Relaxed structures from a DFT study of an N vacancy near the interface of Si2N2O on Si(001)

They can include metastable forms and reference structures, such as a clean host or a free molecule. Learned potentials proposed many of the starting structures, and made any amorphous part.

A periodic cell (H8N49O25Si161, charge -1), relaxed in HSE06:
243
Lattice="11.5491 0 0 0 11.5491 0 -0.0578 0.2343 28.0609" pbc="T T T"
O 7.404 7.412 0.074
N 11.34 0.19 0.188
N 3.527 3.4 0.585
Si 6.574 11.444 0.64
Si 9.479 3.887 0.789
Si 5.948 7.622 0.83
Si 9.72 0.093 0.994
Si 1.362 0.358 0.966
Si 5.154 3.73 1.013
Si 1.413 7.838 0.969
Si 10.517 7.812 1.033
Si 2.098 4.051 1.34
Si 5.829 1.776 2.105
Si 9.647 5.875 2.115
Si 5.992 9.63 2.092
Si 1.897 9.849 2.127
Si 5.623 5.747 2.225
Si 9.515 2.039 2.301
Si 9.776 9.679 2.283
Si 1.942 6.053 2.449
Si 1.657 2.082 2.516
Si 3.929 9.76 3.401
Si 3.827 1.896 3.5
Si 7.669 5.834 3.479
Si 7.611 1.957 3.62
Si 11.48 5.805 3.644
Si 7.797 9.614 3.587
Si 3.863 5.96 3.732
Si 0.088 9.758 3.674
Si 11.332 2.044 3.808
Si 3.85 0.043 4.912
Si 3.844 3.881 4.864
Si 7.671 3.931 4.898
Si 7.693 7.712 4.944
Si 7.697 11.566 4.941
Si 11.526 7.779 4.965
Si 3.886 7.918 4.954
Si 11.502 0.08 5.063
Si 11.474 3.964 5.08
Si 1.936 0.071 6.31
Si 5.763 0.056 6.285
Si 1.94 3.897 6.272
Si 5.744 3.94 6.252
Si 9.532 3.945 6.35
Si 1.932 7.793 6.292
Si 5.781 7.814 6.331
Si 9.601 7.761 6.335
Si 9.569 11.593 6.369
Si 5.761 2.016 7.615
Si 1.941 5.826 7.615
Si 5.732 5.841 7.643
Si 1.926 2.001 7.655
Si 9.574 2.004 7.676
Si 9.575 5.842 7.705
Si 1.899 9.703 7.671
Si 5.763 9.729 7.692
Si 9.569 9.681 7.716
Si 3.846 2.027 8.997
Si 7.651 2.016 9.017
Si 11.528 2.003 8.993
Si 0.008 5.797 8.979
Si 3.819 5.817 9.018
Si 7.639 5.834 9.034
Si 3.825 9.718 9.032
Si 11.528 9.694 9.029
Si 7.652 9.729 9.075
Si -0.003 7.719 10.314
Si 3.816 7.754 10.33
Si 3.83 0.131 10.367
Si 7.651 0.131 10.408
Si 11.524 0.098 10.36
Si -0.013 3.898 10.394
Si 3.809 3.905 10.418
Si 7.65 3.905 10.415
Si 7.631 7.765 10.355
Si 9.601 7.728 11.617
Si 9.604 0.111 11.717
Si 1.903 0.166 11.715
Si 5.712 7.727 11.698
Si 1.905 7.757 11.683
Si 5.721 0.135 11.767
Si 1.883 3.897 11.81
Si 5.724 3.881 11.79
Si 9.601 3.892 11.754
Si 1.89 9.74 12.937
Si 9.604 9.654 12.921
Si 9.555 5.864 13.034
Si 5.691 9.678 12.966
Si 5.736 5.821 13.098
Si 1.904 5.874 13.1
Si 5.709 2.009 13.249
Si 9.643 1.981 13.166
Si 1.872 1.993 13.251
Si 7.656 9.538 14.19
Si -0.029 9.831 14.246
Si 3.768 9.697 14.303
Si 7.664 5.779 14.447
Si 11.466 6.004 14.358
Si 7.722 1.932 14.516
Si 3.839 5.807 14.479
Si 3.773 1.977 14.688
Si 11.495 2.04 14.674
Si 11.488 8.009 15.635
Si 7.637 11.356 15.582
Si 7.581 7.746 15.717
Si 3.763 7.811 15.685
Si -0.031 4.202 15.806
Si 7.808 3.891 15.873
Si 3.777 11.424 15.877
Si 11.4 11.485 15.91
Si 3.791 4.005 16.035
Si 9.528 8.217 16.908
Si 5.82 10.666 16.874
Si 1.828 7.883 17.02
Si 5.63 8.159 17.04
Si 5.874 3.654 17.174
Si 1.782 4.662 17.248
Si 1.795 11.079 17.198
Si 9.334 11.096 17.16
Si 9.715 4.422 17.294
N 1.682 6.327 17.937
N 1.857 9.439 17.942
O 9.252 0.967 18.008
N 9.072 9.575 18.049
N 6.071 2.164 18.185
H 10.032 3.336 18.24
O 1.479 3.486 18.354
O 5.308 7.234 18.398
N 1.899 0.633 18.521
Si 9.758 6.576 18.455
N 6.28 4.666 18.58
Si 6.114 0.471 18.702
N 8.25 7.146 19.092
Si 1.661 2.194 19.308
Si 6.636 3.222 19.43
Si 5.486 5.95 19.399
Si 8.798 1.395 19.493
Si 8.284 8.841 19.494
Si 3.265 0.334 19.641
Si 1.146 6.572 19.597
N 11.03 7.018 19.613
N 4.808 11.193 19.565
Si 1.616 9.46 19.652
N 3.323 2.051 19.831
N 7.427 0.446 19.873
N 8.212 2.967 19.924
H 7.899 6.661 19.911
N 4.091 5.106 19.976
O 6.803 9.385 19.967
O 0.048 9.62 20.038
N 2.1 7.924 20.287
O 10.041 1.085 20.469
Si 4.11 3.39 20.49
N 1.421 5.275 20.597
N 2.459 10.653 20.567
N 0.708 2.478 20.739
O 5.676 3.059 20.735
Si 10.843 8.347 20.727
O 6.227 6.451 20.81
Si 5.468 10.021 20.753
N 9.227 8.757 20.945
Si 2.978 5.423 21.244
N 4.71 8.577 21.412
Si 10.803 2.053 21.536
Si 7.404 0.297 21.604
Si 8.345 3.2 21.655
O 9.945 3.446 21.733
Si 1.017 3.971 21.716
N 3.08 3.772 21.815
Si 3.054 8.139 21.762
N 5.902 11.169 21.997
H 7.589 4.374 22.07
Si 5.877 7.427 22.1
O -0.037 8.09 22.185
Si 2.349 10.82 22.245
N 8.617 10.923 22.355
N 7.95 1.723 22.479
N 3.051 6.581 22.477
Si 8.674 9.239 22.492
O 3.485 0.318 22.631
N 7.163 8.403 22.749
O 1.017 11.463 22.843
N 2.558 9.291 22.931
Si 4.997 0.487 23.187
N 10.656 1.409 23.171
N 4.937 2.2 23.246
Si 3.445 3.001 23.329
Si 9.064 0.684 23.392
N 5.376 6.372 23.483
H 5.717 2.711 23.635
H 6.837 8.639 23.685
Si 11.141 7.97 23.769
Si 0.686 1.139 23.861
N 1.949 2.312 23.891
O 8.038 5.935 23.868
N 9.747 9.036 23.903
Si 3.726 6.043 24.02
N 10.733 6.345 24.031
N 3.315 4.403 24.322
Si 6.587 5.947 24.597
Si 2.208 9.372 24.612
Si 0.005 5.009 24.782
Si 9.328 5.822 24.82
N 5.342 11.557 24.759
Si 1.844 3.697 24.944
N 0.916 8.217 24.862
H 1.783 10.71 24.922
N 8.533 11.528 24.916
H 5.491 10.585 24.976
N 10.004 4.271 25.134
O 6.546 4.491 25.294
Si 9.263 10.004 25.269
O 0.565 0.779 25.44
N 3.179 6.789 25.484
O 3.523 9.303 25.632
O 6.527 7.151 25.697
Si 1.49 7.072 26.041
Si 5.371 1.068 26.125
O 8.181 9.161 26.147
N 6.905 1.962 26.175
O 8.977 6.632 26.202
O 10.494 10.472 26.231
N 4.223 2.194 26.274
N 0.519 5.758 26.347
Si 8.261 0.953 26.385
N 9.802 1.689 26.368
Si 11.005 0.462 26.553
N 1.716 3.334 26.591
Si 9.802 3.372 26.557
Si 7.786 7.662 26.58
Si 3.597 8.023 26.639
Si 6.871 3.615 26.654
Si 3.04 2.482 27.333
N 8.391 3.863 27.422
O 5.584 11.532 27.378
Si 0.792 4.469 27.504
N 2.068 7.877 27.455
O 5.851 4.285 27.688
O 4.8 8.053 27.681
H 10.048 8.176 27.685
O 2.412 1.057 27.934
N 10.807 3.856 27.853
N 8.181 0.252 28.026

A periodic cell (H16N99O50Si322, charge +1), relaxed in HSE06:
487
Lattice="11.5491 11.5491 0 -11.5491 11.5491 0 -0.0578 0.2343 28.0609" pbc="T T T"
N -0.17 0.25 0.073
O -4.186 7.429 0.054
O 7.426 7.516 0.14
N -0.198 11.772 0.188
N 3.531 14.898 0.344
N -7.99 14.985 0.442
Si 6.567 11.513 0.65
Si -5 11.508 0.709
Si -2.013 15.501 0.732
Si -2.015 3.883 0.754
Si -5.643 7.641 0.806
Si -10.123 11.936 0.822
Si 5.954 7.68 0.894
Si 9.751 11.664 0.921
Si 1.403 11.912 0.914
Si 5.131 15.262 0.909
Si 1.388 19.339 0.89
Si -1.032 7.83 1.028
Si 1.411 7.877 1.024
Si -1.826 11.654 1.004
Si -6.398 15.302 1.044
Si -1.043 19.382 1.007
Si 2.114 15.599 1.127
Si 2.12 4.037 1.268
Si -9.618 9.847 1.996
Si -1.889 5.874 2.085
Si -5.562 9.64 2.089
Si 5.994 9.692 2.111
Si 1.914 9.885 2.142
Si 5.836 13.373 2.099
Si -1.901 17.45 2.097
Si 5.622 5.774 2.244
Si -5.71 13.37 2.16
Si -2.009 13.632 2.248
Si 5.599 17.283 2.162
Si -1.754 21.264 2.237
Si -2.005 2.04 2.258
Si -1.771 9.69 2.281
Si 1.707 2.065 2.438
Si 1.944 6.032 2.42
Si 1.695 13.673 2.411
Si 1.948 17.556 2.354
Si -3.887 5.826 3.429
Si -7.63 9.766 3.362
Si 3.936 9.789 3.417
Si -7.719 13.457 3.518
Si 3.83 13.479 3.479
Si -3.869 17.388 3.478
Si -0.062 5.799 3.625
Si -3.749 9.627 3.576
Si 7.824 9.65 3.569
Si 7.64 13.534 3.593
Si -3.891 13.552 3.618
Si -0.043 17.343 3.597
Si 0.131 21.327 3.594
Si -0.171 2.041 3.747
Si 3.849 5.958 3.734
Si 0.092 9.784 3.671
Si -0.171 13.618 3.74
Si 3.85 17.492 3.68
Si -3.863 3.946 4.882
Si -3.853 7.707 4.911
Si -0.008 7.785 4.943
Si -7.669 7.908 4.907
Si 3.886 7.925 4.949
Si -7.697 11.583 4.899
Si -3.833 11.587 4.923
Si 3.851 11.624 4.906
Si 7.712 11.593 4.925
Si -7.699 15.438 4.881
Si 3.852 15.442 4.859
Si -3.856 15.502 4.915
Si -3.839 19.285 4.921
Si 0.009 19.34 4.902
Si -0.018 0.081 5.018
Si -0.034 11.664 5.038
Si -0.055 3.951 5.05
Si -0.056 15.516 5.051
Si 5.76 15.491 6.241
Si -1.997 3.939 6.329
Si 1.941 3.896 6.276
Si -5.769 7.809 6.294
Si -1.942 7.758 6.308
Si 1.934 7.798 6.289
Si 5.794 7.818 6.313
Si -9.607 11.621 6.3
Si -5.774 11.613 6.266
Si 1.938 11.638 6.304
Si 5.774 11.623 6.273
Si 9.595 11.603 6.339
Si 1.947 15.45 6.265
Si -5.789 15.49 6.259
Si -1.987 15.498 6.347
Si -1.918 19.318 6.295
Si 1.94 19.343 6.265
Si -1.964 11.612 6.354
Si 1.945 5.829 7.614
Si 5.747 5.848 7.641
Si -5.777 13.561 7.618
Si 5.772 13.571 7.616
Si 1.949 17.381 7.604
Si 5.743 17.394 7.63
Si -1.958 5.84 7.686
Si -9.641 9.7 7.656
Si -5.775 9.724 7.667
Si -1.967 9.684 7.692
Si 1.902 9.712 7.663
Si 5.771 9.734 7.677
Si 9.587 9.685 7.689
Si -9.615 13.546 7.655
Si -1.962 13.558 7.68
Si 1.932 13.559 7.658
Si 9.589 13.551 7.667
Si -1.95 17.405 7.689
Si -0.012 2.001 8.993
Si -3.894 5.83 9.022
Si 0.012 5.797 8.978
Si 3.828 5.815 9.01
Si -7.711 9.715 9.018
Si -0.016 9.693 9.025
Si 3.832 9.718 9.023
Si -7.693 13.57 8.998
Si -3.885 13.559 9.025
Si -0.011 13.551 9.001
Si 3.854 13.576 8.998
Si 7.664 13.556 9.018
Si 0.021 17.348 8.976
Si -3.889 17.384 9.028
Si 3.83 17.367 9.007
Si -0.011 21.241 9.018
Si -3.884 9.724 9.058
Si 7.666 9.722 9.059
Si 0.003 7.717 10.317
Si -3.9 7.761 10.35
Si 3.818 7.75 10.324
Si 0.009 19.268 10.311
Si 3.831 19.302 10.326
Si -0.017 0.092 10.359
Si -0.005 3.897 10.395
Si 7.643 7.762 10.358
Si -0.018 11.642 10.369
Si -7.706 11.671 10.368
Si -3.882 11.667 10.415
Si 3.833 11.675 10.369
Si 7.657 11.665 10.412
Si -0.004 15.449 10.398
Si -7.731 15.452 10.417
Si -3.884 15.454 10.419
Si 3.817 15.457 10.416
Si 7.661 15.451 10.413
Si -1.938 7.724 11.628
Si -1.932 19.264 11.623
Si -5.822 7.717 11.697
Si 1.912 7.747 11.687
Si 5.709 7.714 11.696
Si -1.931 11.647 11.738
Si 9.613 11.646 11.721
Si -9.637 11.708 11.715
Si 1.908 11.701 11.727
Si 1.917 19.304 11.68
Si -1.938 3.887 11.758
Si 1.892 3.892 11.811
Si -5.815 11.668 11.775
Si 5.719 11.665 11.775
Si -5.816 15.424 11.791
Si -1.934 15.435 11.767
Si 1.892 15.444 11.813
Si 5.731 15.427 11.789
Si -9.647 9.735 12.94
Si -1.93 21.187 12.93
Si -1.986 5.857 13.047
Si -1.922 9.641 12.954
Si -5.838 9.66 12.98
Si 1.89 9.722 12.952
Si 5.665 9.655 12.981
Si 1.911 5.863 13.111
Si -5.814 17.359 13.109
Si -1.974 17.404 13.056
Si 1.913 17.421 13.102
Si 5.744 17.363 13.109
Si -1.895 13.525 13.187
Si 9.647 13.521 13.169
Si 5.706 13.552 13.248
Si -9.668 13.536 13.254
Si 1.877 13.536 13.258
Si -5.83 13.551 13.253
Si -3.873 9.527 14.215
Si 7.648 9.506 14.166
Si -7.769 9.674 14.308
Si 3.742 9.66 14.346
Si -0.004 9.796 14.295
Si -0.009 21.357 14.261
Si -0.074 5.99 14.374
Si -0.057 17.537 14.387
Si -3.878 5.77 14.463
Si 3.839 5.781 14.503
Si -3.822 13.48 14.531
Si 7.718 13.475 14.51
Si -3.881 17.317 14.452
Si 3.839 17.351 14.489
Si -0.046 2.026 14.679
Si -7.767 13.515 14.696
Si 3.77 13.517 14.699
Si -0.036 13.577 14.701
Si 7.627 11.332 15.533
Si -3.891 11.355 15.599
Si -3.941 7.734 15.746
Si 3.738 7.763 15.741
Si -0.039 7.969 15.694
Si -3.969 19.283 15.717
Si 3.768 19.347 15.709
Si -0.024 19.542 15.667
Si -0.041 4.187 15.82
Si -3.756 3.876 15.889
Si -7.747 11.408 15.874
Si 3.758 11.414 15.9
Si -0.121 11.468 15.949
Si -3.745 15.441 15.894
Si -0.001 15.737 15.851
Si -0.125 23.019 15.921
Si 3.786 3.979 16.073
Si 3.774 15.552 16.052
Si 5.814 10.655 16.837
Si -5.707 10.671 16.892
Si -2.015 19.764 16.887
Si -5.902 8.169 17.044
Si -2.001 8.199 16.961
Si 1.819 7.801 17.131
Si 5.629 8.142 17.053
Si 9.322 11.092 17.102
Si 1.853 19.407 17.089
Si -9.713 11.042 17.199
Si -2.19 11.098 17.178
Si -5.67 15.204 17.216
Si 5.846 15.224 17.182
Si -1.848 4.411 17.313
Si 1.755 4.619 17.29
Si 1.804 11.065 17.28
Si -1.826 15.975 17.303
Si 1.794 16.195 17.333
O 9.159 12.55 17.885
N 1.892 9.396 18
N 9.067 9.582 18.022
O -2.251 12.525 18.028
N 1.7 17.857 18.039
N 1.908 20.977 17.994
N 1.634 6.227 18.091
N -2.465 9.582 18.078
N -5.432 13.721 18.232
N 5.989 13.737 18.211
H -1.501 3.324 18.25
H -1.5 14.901 18.262
O 1.411 3.444 18.401
O 5.309 7.239 18.436
O -6.241 7.272 18.415
Si -1.783 18.138 18.447
Si -1.804 6.552 18.52
N -9.577 12.151 18.518
O 1.504 15.049 18.493
Si 6.058 12.029 18.643
N 1.892 12.188 18.621
N -5.287 16.213 18.635
N 6.254 16.236 18.59
Si -5.377 12.031 18.722
N -3.306 7.167 19.131
N -3.298 18.694 19.08
Si 1.711 2.136 19.277
Si 5.465 5.954 19.437
Si 8.274 8.844 19.447
Si 8.735 12.971 19.373
Si 1.71 13.748 19.426
Si 5.472 17.529 19.403
Si -3.252 8.861 19.523
N 4.783 11.159 19.522
Si -2.69 12.986 19.502
Si -4.886 14.781 19.479
Si 6.569 14.794 19.452
N -6.675 11.225 19.616
N -0.519 18.624 19.609
Si 1.631 9.364 19.695
Si -8.217 11.899 19.658
Si 3.261 11.859 19.712
Si 1.128 18.14 19.685
Si 1.665 21.046 19.706
Si 1.072 6.385 19.782
N -0.564 6.912 19.755
N 7.39 12 19.787
N -8.185 13.623 19.827
H -3.682 6.69 19.944
O 6.785 9.356 19.934
N -4.059 12.037 19.901
N 8.175 14.529 19.875
N -3.283 14.562 19.946
H -3.65 18.213 19.901
N 4.074 5.119 20.039
O -4.713 9.434 20.035
O 0.056 9.552 20.023
N 3.339 13.572 19.994
N 4.084 16.694 19.993
O 0.087 21.237 20.055
O 10.015 12.618 20.293
N 2.057 7.806 20.368
N 2.115 19.504 20.365
O -1.424 12.715 20.474
N 2.492 10.56 20.611
N -9.027 10.704 20.628
Si -7.403 14.936 20.577
Si 5.439 9.981 20.687
Si 4.081 14.967 20.652
Si -0.708 19.964 20.693
N 0.781 2.267 20.779
O -5.325 6.505 20.808
Si -0.706 8.322 20.773
Si -6.039 10.08 20.819
O -5.829 14.599 20.809
O 5.672 14.667 20.81
N 1.341 16.91 20.802
N 1.322 5.094 20.912
N 0.795 14.063 20.937
O -5.313 17.979 20.856
N -2.33 20.349 20.902
N -2.31 8.776 20.981
Si 2.969 5.349 21.339
Si 3.003 17.066 21.258
Si -0.794 1.957 21.411
N 4.691 8.547 21.404
N -6.82 8.655 21.491
Si 7.36 11.863 21.493
O -1.53 3.403 21.634
Si -4.083 11.912 21.622
Si -0.702 13.628 21.606
Si 8.392 14.767 21.583
Si -3.097 14.822 21.652
Si 1.493 3.472 21.769
Si 3.039 8.088 21.794
O -1.497 15.061 21.791
Si 1.336 15.48 21.775
Si 3.07 19.762 21.841
N 3.17 3.734 21.896
N 5.901 11.119 21.922
N 3.048 15.459 21.878
H -3.83 4.423 22.046
Si 5.879 7.448 22.095
Si -5.649 7.469 22.103
N -5.6 11.282 22.056
H -3.864 15.988 22.069
O -0.016 8.183 22.241
O -0.056 19.697 22.161
Si 2.376 10.742 22.282
N 8.531 10.934 22.282
Si -9.135 10.952 22.301
Si 8.643 9.269 22.433
N -2.88 10.978 22.37
N 7.895 13.294 22.385
N 3.003 6.549 22.545
Si -2.864 9.288 22.509
N -3.491 13.342 22.486
N 3.098 18.191 22.529
O -8.012 12.023 22.738
N 7.183 8.37 22.76
N -4.378 8.467 22.773
O 1.036 11.402 22.85
O 3.537 11.712 22.754
O -10.459 11.628 22.875
N -1.044 1.304 23.027
N 2.579 9.22 22.985
N -8.983 9.406 22.989
H -5.316 14.103 23.133
Si 5.071 11.873 23.191
N -0.802 12.98 23.227
Si -6.494 12.099 23.279
Si 8.942 12.221 23.32
N 5.115 13.584 23.339
H 5.995 14.076 23.308
N 1.225 2.84 23.421
N -6.108 6.351 23.444
Si -2.413 12.27 23.415
N 0.808 15.841 23.42
N 5.325 6.492 23.544
N -6.165 13.79 23.588
Si 0.486 1.303 23.739
H 6.833 8.691 23.661
H -4.754 8.766 23.672
Si -0.495 19.601 23.714
O -3.454 5.976 23.833
Si -0.393 8.102 23.816
N -1.834 20.692 23.848
N -1.804 9.114 23.936
Si 0.81 12.631 23.893
N -1.098 18.033 23.937
N 2.175 13.697 23.956
O -3.698 17.297 24.029
Si 3.822 17.539 23.992
Si 3.696 6.144 24.059
N -0.794 6.482 24.071
Si 3.853 14.167 24.287
N 3.5 4.446 24.42
N 3.493 15.883 24.437
Si -0.228 16.667 24.407
Si -4.907 5.953 24.554
Si 2.092 20.968 24.634
Si 1.86 3.876 24.671
Si 2.266 9.405 24.651
Si -6.836 14.858 24.723
Si 1.883 15.259 24.666
Si -5.131 17.506 24.675
Si -2.192 5.886 24.811
N 5.415 11.386 24.782
N 0.856 19.735 24.792
Si 0.064 5.251 24.875
H 1.951 10.782 24.907
N -6.315 11.473 24.854
N -3.027 11.576 24.925
N 8.462 11.556 24.872
Si -2.351 17.418 24.878
N 0.907 8.341 24.952
H -10 10.706 24.975
N -1.623 15.868 25.035
N -1.43 4.363 25.118
H 5.233 10.444 25.098
H -6.649 10.554 25.115
Si 9.219 10.055 25.22
O -5.458 15.901 25.247
O 6.637 16.028 25.224
O 0.573 0.981 25.331
Si -2.332 10.037 25.295
N 3.239 18.381 25.387
N 3.149 6.862 25.529
O 0.572 12.24 25.453
O -5.029 7.121 25.686
O 3.583 9.343 25.682
O -8.186 9.368 25.722
N 0.704 17.084 25.842
Si 1.536 18.543 25.84
O 6.485 7.007 25.89
Si 5.431 12.547 26.043
N 4.126 13.633 25.952
Si 1.481 7.194 26.12
O -3.435 9.187 26.133
O 8.147 9.158 26.086
Si -6.142 12.573 26.125
N 6.879 13.522 26.13
N -7.286 13.874 26.06
O -1.055 22.108 26.116
O -2.58 6.664 26.2
N -4.655 13.503 26.203
N 1.737 3.429 26.342
O -1.137 10.498 26.303
Si 8.257 12.529 26.337
N 9.784 13.282 26.261
N 1.64 14.798 26.333
O -2.59 18.216 26.266
Si 11.02 12.093 26.443
Si -3.259 12.508 26.404
N -1.734 13.276 26.364
Si -1.703 3.41 26.495
N 0.51 5.882 26.452
Si -1.735 14.963 26.459
Si -3.792 7.677 26.568
Si -0.544 12.014 26.565
Si 6.937 15.184 26.597
Si -3.782 19.246 26.648
Si 3.542 19.555 26.618
Si 3.611 8.077 26.704
Si -4.657 15.115 26.733
Si 2.954 13.994 27.139
Si -8.552 14.16 27.194
Si 0.824 15.99 27.248
N -3.141 15.477 27.328
N -3.112 3.882 27.369
Si 0.823 4.478 27.433
O 5.481 11.674 27.431
N 1.99 19.241 27.363
N 2.092 7.97 27.515
O -6.121 11.718 27.505
O 5.841 15.782 27.581
O -6.811 8.089 27.667
O 4.827 8.088 27.721
H -1.483 8.196 27.674
O -9.103 12.703 27.73
N -0.733 15.55 27.705
O -5.674 15.826 27.705
H -1.505 19.757 27.655
N -0.688 3.825 27.8
O 2.419 12.581 27.799
N -3.401 11.839 28.032
N 8.171 11.84 27.973
